Relaxed crystal structures

Tc8Co (I4/mmm), relaxed in r2SCAN:
{"group": "I4/mmm", "cell": {"a": 9.087, "c": 3.072}, "sites": [["Tc", "8h", 0.3347, 0.3347, 0], ["Tc", "8i", 0.3316, 0, 0], ["Co", "2a", 0, 0, 0]]}

Tc8Co (I4/mmm), relaxed in r2SCAN:
{"group": "I4/mmm", "cell": {"a": 8.087, "c": 3.82}, "sites": [["Tc", "8h", 0.3374, 0.3374, 0], ["Tc", "8i", 0.3292, 0, 0], ["Co", "2a", 0, 0, 0]]}

Tc8Rh (I4/mmm), relaxed in r2SCAN:
{"group": "I4/mmm", "cell": {"a": 8.154, "c": 3.841}, "sites": [["Tc", "8h", 0.3329, 0.3329, 0], ["Tc", "8i", 0.3323, 0, 0], ["Rh", "2a", 0, 0, 0]]}

Mn8Rh (I4/mmm), relaxed in r2SCAN:
{"group": "I4/mmm", "cell": {"a": 9.082, "c": 3.185}, "sites": [["Mn", "8h", 0.334, 0.334, 0], ["Mn", "8i", 0.3301, 0, 0], ["Rh", "2a", 0, 0, 0]]}

Mn8Ir (I4/mmm), relaxed in r2SCAN:
{"group": "I4/mmm", "cell": {"a": 8.305, "c": 3.732}, "sites": [["Mn", "8h", 0.3359, 0.3359, 0], ["Mn", "8i", 0.329, 0, 0], ["Ir", "2a", 0, 0, 0]]}

Mn8Rh (I4/mmm), relaxed in r2SCAN:
{"group": "I4/mmm", "cell": {"a": 8.078, "c": 3.902}, "sites": [["Mn", "8h", 0.3371, 0.3371, 0], ["Mn", "8i", 0.3325, 0, 0], ["Rh", "2a", 0, 0, 0]]}
